Relaxed structures from a DFT study of Mg on Ga's site at the Ga core of the Lomer edge dislocation in GaAs (F-43m)

They can include metastable forms and reference structures, such as a clean host or a free molecule. Learned potentials proposed many of the starting structures, and made any amorphous part.

The defect in the dipole's cell (As280Ga279Mg, charge +1), relaxed in r2SCAN:
560
Lattice="19.9079 -20.1493 -2.0116 19.9108 20.1493 1.9971 0 0 16.0337" pbc="T T T"
Ga 19.95 -18.003 -0.007
As 22.046 -16.561 -0.008
As 18.074 -16.513 -0.008
Ga 24.433 -12.276 -0.01
Ga 20.441 -12.249 -0.008
Ga 16.547 -12.145 -0.008
Ga 12.632 -11.979 -0.005
As 26.51 -10.875 -0.01
As 18.532 -10.755 -0.007
As 22.453 -10.809 -0.01
As 10.615 -10.676 -0.005
As 14.64 -10.681 -0.008
Ga 8.627 -6.725 0.029
Ga 12.603 -6.724 0.027
Ga 16.501 -6.568 -0.006
Ga 20.373 -6.48 -0.008
Ga 24.381 -6.466 -0.01
Ga 28.469 -6.371 -0.011
Ga 32.581 -6.372 -0.012
As 6.739 -5.238 -0.002
As 14.492 -5.238 -0.004
As 18.359 -5.043 -0.009
As 22.32 -5.028 -0.009
As 26.357 -4.972 -0.011
As 34.693 -4.972 -0.013
As 30.525 -4.85 -0.012
Ga 8.748 -1.478 -0.012
Ga 12.482 -1.478 -0.012
Ga 5.485 -0.84 -0.01
Ga 15.746 -0.84 -0.014
Ga 1.524 -0.748 -0.002
Ga 19.707 -0.748 -0.009
Ga 23.732 -0.699 -0.009
Ga 37.318 -0.699 -0.014
Ga 27.821 -0.62 -0.01
Ga 33.229 -0.62 -0.012
As 10.614 -5.457 0.08
As 19.553 -19.403 1.997
Ga 18.292 -15.097 1.996
Ga 22.258 -15.136 1.997
As 20.328 -13.671 1.996
As 24.343 -13.725 1.996
As 16.478 -13.521 1.997
Ga 14.646 -9.362 2.012
Ga 18.535 -9.363 1.997
Ga 22.457 -9.364 1.994
Ga 26.501 -9.384 1.994
Ga 30.525 -9.389 1.993
Ga 10.615 -9.347 2.007
As 8.586 -8.059 2.025
As 12.644 -8.058 2.023
As 16.58 -7.938 1.998
As 20.473 -7.9 1.997
As 24.464 -7.925 1.994
As 28.511 -7.867 1.993
Ga 10.615 -4.123 2.009
Ga 6.806 -3.9 2.014
Ga 14.425 -3.9 2.012
Ga 18.173 -3.637 1.997
Ga 22.135 -3.598 1.995
Ga 26.223 -3.518 1.994
Ga 34.828 -3.518 1.992
Ga 30.525 -3.358 1.993
As 5.114 -2.218 2.011
As 16.116 -2.218 2.006
As 20.05 -2.149 1.998
As 24.059 -2.117 1.995
As 36.991 -2.117 1.99
As 28.224 -2.022 1.994
As 32.826 -2.022 1.992
Ga 13.029 1.964 2.05
Ga 4.058 2.107 2.011
Ga 17.174 2.107 2.005
Ga 21.191 2.146 1.997
Ga 25.129 2.205 1.996
Ga 35.923 2.206 1.99
Ga 28.794 2.681 1.994
Ga 32.259 2.683 1.993
As 10.616 3.152 2.014
As 6.243 3.491 2.008
As 14.989 3.49 2.005
As 19.095 3.588 1.997
As 23.067 3.636 1.996
As 26.77 3.931 1.994
As 34.283 3.933 1.992
As 30.526 4.279 1.993
Ga 8.601 7.737 2.003
Ga 12.632 7.736 2.002
Ga 16.709 7.873 1.998
Ga 20.701 7.9 1.996
Ga 24.595 8.003 1.993
Ga 28.51 8.169 1.994
As 10.617 9.256 2.001
As 14.631 9.274 1.999
As 18.688 9.339 1.997
As 22.61 9.394 1.995
As 26.501 9.467 1.992
Ga 24.641 13.581 1.995
Ga 16.762 13.682 1.999
Ga 20.768 13.668 1.997
As 18.822 15.121 1.997
As 22.782 15.106 1.995
As 8.807 -2.571 2.092
As 12.423 -2.571 2.092
Ga 8.203 1.964 2.053
Ga 19.95 -18.004 4.001
As 22.043 -16.561 4
As 18.074 -16.514 3.999
Ga 24.43 -12.271 3.999
Ga 16.555 -12.156 4.007
Ga 20.442 -12.249 4.001
Ga 12.633 -11.988 4.006
As 26.509 -10.872 3.999
As 18.533 -10.755 4.002
As 22.451 -10.806 3.999
As 10.615 -10.687 4.01
As 14.648 -10.699 4.013
Ga 8.63 -6.697 4.01
Ga 12.601 -6.696 4.009
Ga 16.508 -6.577 4.006
Ga 20.373 -6.479 4.001
Ga 24.38 -6.465 3.999
Ga 28.469 -6.371 3.998
Ga 32.582 -6.371 3.997
As 10.615 -5.379 4.041
As 6.724 -5.242 4.023
As 14.506 -5.241 4.021
As 18.357 -5.042 4.005
As 22.319 -5.026 4.001
As 26.356 -4.971 3.998
As 34.694 -4.972 3.996
As 30.525 -4.849 3.997
Ga 5.538 -0.819 4.015
Ga 15.693 -0.819 4.01
Ga 1.535 -0.743 4.009
Ga 19.697 -0.743 4.002
Ga 23.73 -0.699 3.999
Ga 37.321 -0.698 3.994
Ga 27.82 -0.62 3.998
Ga 33.23 -0.62 3.996
As 7.734 0.551 4.018
As 13.497 0.551 4.014
As 3.672 0.702 4.01
As 17.558 0.702 4.003
As 21.586 0.746 4
As 25.623 0.816 3.999
As 35.428 0.818 3.994
As 29.284 1.342 3.997
As 31.771 1.346 3.996
Ga 10.616 4.672 4.022
Ga 6.4 4.933 4.013
Ga 14.832 4.932 4.01
Ga 18.883 5.013 4.002
Ga 22.849 5.051 4
Ga 26.679 5.303 3.998
Ga 34.373 5.304 3.996
Ga 30.526 5.577 3.997
As 8.579 6.235 4.009
As 12.654 6.234 4.008
As 16.798 6.423 4.004
As 20.813 6.477 4.001
As 24.663 6.626 3.998
As 28.515 6.834 3.997
As 32.537 6.835 3.996
Ga 14.641 10.765 4.003
Ga 18.685 10.784 4.002
Ga 22.607 10.786 4
Ga 26.495 10.786 4.012
As 16.678 12.224 4.003
As 20.668 12.248 4.002
As 24.561 12.211 3.999
As 12.631 12.282 4.004
Ga 22.969 16.511 4.001
Ga 19.007 16.551 4.002
As 21.092 18 4.002
Ga 9.4 -1.182 4.052
Ga 11.831 -1.182 4.052
As 19.554 -19.403 6.005
Ga 18.297 -15.104 6.006
Ga 22.258 -15.137 6.004
As 20.329 -13.672 6.005
As 24.342 -13.725 6.001
As 16.483 -13.532 6.008
Ga 18.533 -9.364 6.008
Ga 22.456 -9.363 6.004
Ga 26.5 -9.383 6.003
Ga 30.525 -9.388 6.001
Ga 10.615 -9.343 6.012
Ga 14.632 -9.345 6.008
As 8.602 -8.032 6.014
As 12.628 -8.031 6.012
As 16.578 -7.938 6.012
As 20.47 -7.9 6.006
As 24.463 -7.924 6.003
As 28.511 -7.867 6.002
Ga 10.615 -4.026 6.015
Ga 6.84 -3.861 6.015
Ga 14.391 -3.86 6.013
Ga 18.165 -3.627 6.007
Ga 22.133 -3.595 6.004
Ga 26.222 -3.517 6.002
Ga 34.829 -3.517 6.001
Ga 30.525 -3.357 6.001
As 8.791 -2.508 6.014
As 12.439 -2.509 6.014
As 5.117 -2.213 6.015
As 16.113 -2.212 6.01
As 20.049 -2.147 6.006
As 24.058 -2.116 6.004
As 36.991 -2.116 5.999
As 28.223 -2.021 6.002
As 32.827 -2.022 6
Ga 8.183 1.935 6.022
Ga 13.048 1.936 6.019
Ga 4.053 2.107 6.015
Ga 17.179 2.107 6.008
Ga 21.191 2.145 6.004
Ga 25.129 2.203 6.004
Ga 35.923 2.204 5.998
Ga 28.794 2.679 6.001
Ga 32.26 2.682 6
As 10.616 3.127 6.011
As 6.239 3.483 6.011
As 14.993 3.482 6.008
As 19.097 3.588 6.005
As 23.067 3.634 6.003
As 26.77 3.928 6.001
As 34.283 3.931 5.999
As 30.526 4.277 6
Ga 8.6 7.74 6.012
Ga 12.634 7.739 6.011
Ga 16.711 7.878 6.007
Ga 20.7 7.9 6.005
Ga 24.586 7.992 6.008
Ga 28.509 8.161 6.005
As 10.617 9.258 6.009
As 14.632 9.277 6.008
As 18.69 9.342 6.007
As 22.609 9.393 6.004
As 26.493 9.449 6.014
Ga 24.634 13.572 6.007
Ga 16.763 13.683 6.007
Ga 20.769 13.67 6.006
As 18.823 15.123 6.007
As 22.784 15.107 6.008
Ga 19.95 -18.003 8.01
As 22.043 -16.561 8.008
As 18.074 -16.514 8.011
Ga 24.433 -12.275 8.007
Ga 16.553 -12.154 8.008
Ga 20.442 -12.25 8.009
Ga 12.633 -11.987 8.011
As 26.51 -10.874 8.006
As 18.534 -10.757 8.011
As 22.454 -10.809 8.008
As 10.615 -10.688 8.012
As 14.646 -10.696 8.006
Ga 8.631 -6.686 8.014
Ga 12.6 -6.685 8.012
Ga 16.496 -6.564 8.012
Ga 20.369 -6.476 8.009
Ga 24.378 -6.464 8.007
Ga 28.469 -6.37 8.006
Ga 32.582 -6.37 8.005
As 10.615 -5.374 7.987
As 6.732 -5.224 8.016
As 14.498 -5.223 8.015
As 18.354 -5.038 8.01
As 22.317 -5.026 8.009
As 26.356 -4.971 8.007
As 34.694 -4.971 8.005
As 30.525 -4.849 8.006
Ga 9.398 -1.221 8.015
Ga 11.833 -1.221 8.014
Ga 5.55 -0.814 8.017
Ga 15.68 -0.813 8.012
Ga 1.538 -0.741 8.017
Ga 19.694 -0.741 8.01
Ga 23.729 -0.698 8.008
Ga 37.322 -0.697 8.003
Ga 27.82 -0.62 8.007
Ga 33.231 -0.62 8.005
As 7.748 0.543 8.014
As 13.482 0.543 8.011
As 3.675 0.7 8.016
As 17.555 0.701 8.009
As 21.586 0.746 8.009
As 25.623 0.817 8.009
As 35.428 0.818 8.003
As 29.284 1.343 8.006
As 31.771 1.346 8.005
Ga 10.616 4.661 8.011
Ga 6.399 4.933 8.01
Ga 14.834 4.932 8.007
Ga 18.883 5.012 8.01
Ga 22.845 5.044 8.009
Ga 26.678 5.298 8.007
Ga 34.375 5.3 8.005
Ga 30.526 5.572 8.006
As 8.58 6.231 8.011
As 12.653 6.231 8.01
As 16.798 6.424 8.008
As 20.813 6.476 8.009
As 24.659 6.616 8.009
As 28.514 6.827 8.007
As 32.537 6.828 8.006
Ga 14.642 10.766 8.012
Ga 18.686 10.785 8.012
Ga 22.609 10.785 8.01
Ga 26.509 10.803 8.009
As 16.679 12.225 8.012
As 20.671 12.249 8.011
As 24.563 12.21 8.013
As 12.631 12.283 8.013
Ga 22.976 16.522 8.011
Ga 19.009 16.554 8.011
As 21.093 18.002 8.01
As 19.553 -19.403 10.014
Ga 18.292 -15.098 10.014
Ga 22.258 -15.137 10.012
As 20.328 -13.672 10.014
As 24.345 -13.729 10.011
As 16.478 -13.522 10.017
Ga 14.638 -9.353 10.006
Ga 18.533 -9.362 10.014
Ga 22.457 -9.365 10.011
Ga 26.501 -9.385 10.01
Ga 30.525 -9.39 10.008
Ga 10.615 -9.341 10.011
As 8.592 -8.046 10.002
As 12.637 -8.046 9.999
As 16.579 -7.937 10.013
As 20.473 -7.901 10.012
As 24.464 -7.925 10.011
As 28.511 -7.868 10.01
Ga 10.615 -4.048 9.979
Ga 6.844 -3.859 10.02
Ga 14.387 -3.858 10.018
Ga 18.164 -3.626 10.014
Ga 22.133 -3.595 10.013
Ga 26.222 -3.517 10.011
Ga 34.829 -3.517 10.009
Ga 30.525 -3.357 10.01
As 8.799 -2.514 10.007
As 12.432 -2.515 10.007
As 5.119 -2.213 10.018
As 16.111 -2.212 10.013
As 20.049 -2.147 10.013
As 24.059 -2.116 10.012
As 36.991 -2.116 10.007
As 28.224 -2.021 10.011
As 32.827 -2.022 10.009
Ga 8.178 1.951 9.999
Ga 13.054 1.951 9.996
Ga 4.052 2.106 10.018
Ga 17.18 2.106 10.011
Ga 21.191 2.145 10.013
Ga 25.129 2.204 10.013
Ga 35.923 2.204 10.008
Ga 28.794 2.679 10.011
Ga 32.26 2.682 10.01
As 10.616 3.132 10.009
As 6.232 3.491 10.01
As 14.999 3.49 10.007
As 19.098 3.588 10.014
As 23.067 3.634 10.015
As 26.77 3.929 10.013
As 34.283 3.931 10.011
As 30.526 4.276 10.012
Ga 8.6 7.737 10.014
Ga 12.634 7.736 10.013
Ga 16.709 7.873 10.015
Ga 20.7 7.899 10.014
Ga 24.588 7.995 10.009
Ga 28.508 8.161 10.01
As 10.617 9.256 10.016
As 14.631 9.275 10.015
As 18.688 9.339 10.015
As 22.608 9.392 10.013
As 26.495 9.453 10.006
Ga 24.646 13.585 10.013
Ga 16.764 13.684 10.016
Ga 20.772 13.673 10.014
As 18.824 15.124 10.015
As 22.787 15.111 10.014
As 10.615 -5.388 11.933
Ga 19.95 -18.003 12.017
As 22.046 -16.562 12.016
As 18.074 -16.513 12.018
Ga 24.432 -12.276 12.015
Ga 20.44 -12.248 12.017
Ga 16.547 -12.145 12.02
Ga 12.63 -11.978 12.02
As 26.51 -10.875 12.014
As 18.531 -10.754 12.019
As 22.453 -10.809 12.016
As 10.615 -10.673 12.022
As 14.64 -10.682 12.02
Ga 8.653 -6.694 11.99
Ga 12.578 -6.693 11.988
Ga 16.5 -6.569 12.017
Ga 20.372 -6.479 12.015
Ga 24.38 -6.466 12.015
Ga 28.469 -6.371 12.014
Ga 32.581 -6.371 12.013
As 6.736 -5.243 12.008
As 14.494 -5.243 12.006
As 18.359 -5.043 12.014
As 22.32 -5.027 12.016
As 26.357 -4.972 12.015
As 34.693 -4.972 12.013
As 30.525 -4.85 12.014
Ga 9.397 -1.171 11.966
Ga 11.834 -1.171 11.966
Ga 5.543 -0.822 12.02
Ga 15.688 -0.822 12.015
Ga 1.534 -0.743 12.024
Ga 19.697 -0.743 12.017
Ga 23.73 -0.699 12.017
Ga 37.32 -0.698 12.012
Ga 27.82 -0.62 12.015
Ga 33.23 -0.62 12.013
As 7.732 0.563 11.992
As 13.498 0.564 11.989
As 3.675 0.699 12.022
As 17.556 0.699 12.016
As 21.587 0.746 12.017
As 25.624 0.817 12.017
As 35.428 0.818 12.012
As 29.284 1.343 12.016
As 31.77 1.345 12.015
Ga 10.616 4.667 12.005
Ga 6.403 4.926 12.018
Ga 14.83 4.926 12.015
Ga 18.883 5.012 12.017
Ga 22.849 5.051 12.018
Ga 26.679 5.303 12.016
Ga 34.373 5.304 12.014
Ga 30.526 5.577 12.015
As 8.579 6.232 12.018
As 12.653 6.231 12.017
As 16.795 6.419 12.019
As 20.813 6.477 12.019
As 24.663 6.626 12.018
As 28.515 6.834 12.017
As 32.537 6.835 12.015
Ga 14.641 10.764 12.019
Ga 18.685 10.783 12.018
Ga 22.609 10.787 12.016
Ga 26.503 10.795 12.007
As 16.678 12.224 12.019
As 20.669 12.248 12.016
As 24.563 12.212 12.014
As 12.631 12.282 12.02
Ga 22.978 16.523 12.018
Ga 19.009 16.554 12.019
As 21.093 18.002 12.017
As 8.746 -2.492 13.928
As 12.486 -2.491 13.928
As 19.55 -19.401 14.022
Ga 18.293 -15.097 14.022
Ga 22.259 -15.137 14.02
As 20.329 -13.672 14.021
As 24.347 -13.731 14.019
As 16.478 -13.522 14.023
Ga 18.531 -9.361 14.023
Ga 22.456 -9.364 14.02
Ga 26.501 -9.385 14.019
Ga 30.525 -9.39 14.018
Ga 10.615 -9.33 14.026
Ga 14.621 -9.333 14.021
As 8.608 -8.012 14.02
As 12.622 -8.011 14.018
As 16.576 -7.935 14.023
As 20.471 -7.9 14.02
As 24.463 -7.925 14.019
As 28.511 -7.868 14.018
Ga 6.816 -3.89 14.014
Ga 14.416 -3.89 14.012
Ga 18.188 -3.634 14.018
Ga 22.143 -3.598 14.02
Ga 26.226 -3.517 14.019
Ga 34.825 -3.518 14.017
Ga 30.526 -3.357 14.018
As 5.097 -2.231 14.017
As 16.134 -2.231 14.012
As 20.064 -2.148 14.02
As 24.065 -2.116 14.021
As 36.985 -2.116 14.016
As 28.226 -2.022 14.019
As 32.825 -2.022 14.017
Ga 8.205 1.943 13.978
Ga 13.026 1.943 13.975
Ga 4.058 2.107 14.018
Ga 17.173 2.107 14.013
Ga 21.19 2.146 14.02
Ga 25.129 2.204 14.021
Ga 35.923 2.205 14.016
Ga 28.794 2.681 14.019
Ga 32.259 2.683 14.018
As 10.616 3.143 14.015
As 6.249 3.481 14.025
As 14.982 3.481 14.022
As 19.094 3.588 14.022
As 23.066 3.635 14.022
As 26.77 3.93 14.02
As 34.283 3.932 14.018
As 30.526 4.279 14.019
Ga 8.601 7.736 14.023
Ga 12.633 7.736 14.022
Ga 16.709 7.873 14.023
Ga 20.702 7.901 14.022
Ga 24.595 8.003 14.021
Ga 28.511 8.17 14.019
As 10.617 9.256 14.024
As 14.631 9.274 14.024
As 18.688 9.339 14.023
As 22.61 9.395 14.021
As 26.501 9.466 14.02
Ga 24.642 13.58 14.018
Ga 16.762 13.683 14.024
Ga 20.769 13.67 14.02
As 18.822 15.122 14.022
As 22.783 15.105 14.017
Mg 10.617 -4.112 14.058
As 7.722 0.639 16.046
As 13.509 0.639 16.043
As 3.658 0.713 16.032
As 17.573 0.713 16.026
As 21.59 0.748 16.026
As 25.625 0.817 16.026
As 35.427 0.818 16.02
As 29.284 1.344 16.023
As 31.77 1.346 16.022
Ga 10.616 4.668 16.028
Ga 6.407 4.926 16.03
Ga 14.825 4.926 16.027
Ga 18.882 5.012 16.026
Ga 22.849 5.051 16.026
Ga 26.68 5.304 16.024
Ga 34.373 5.306 16.021
Ga 30.526 5.579 16.023
As 8.581 6.232 16.03
As 12.652 6.232 16.029
As 16.793 6.418 16.027
As 20.812 6.477 16.026
As 24.663 6.626 16.024
As 28.515 6.836 16.023
As 32.536 6.837 16.022
Ga 14.641 10.764 16.028
Ga 18.686 10.784 16.027
Ga 22.611 10.788 16.025
Ga 26.52 10.816 16.022
As 16.678 12.223 16.028
As 20.671 12.248 16.025
As 24.566 12.214 16.024
As 12.631 12.281 16.029
Ga 22.954 16.514 16.022
Ga 19 16.551 16.027
As 21.078 18.001 16.024
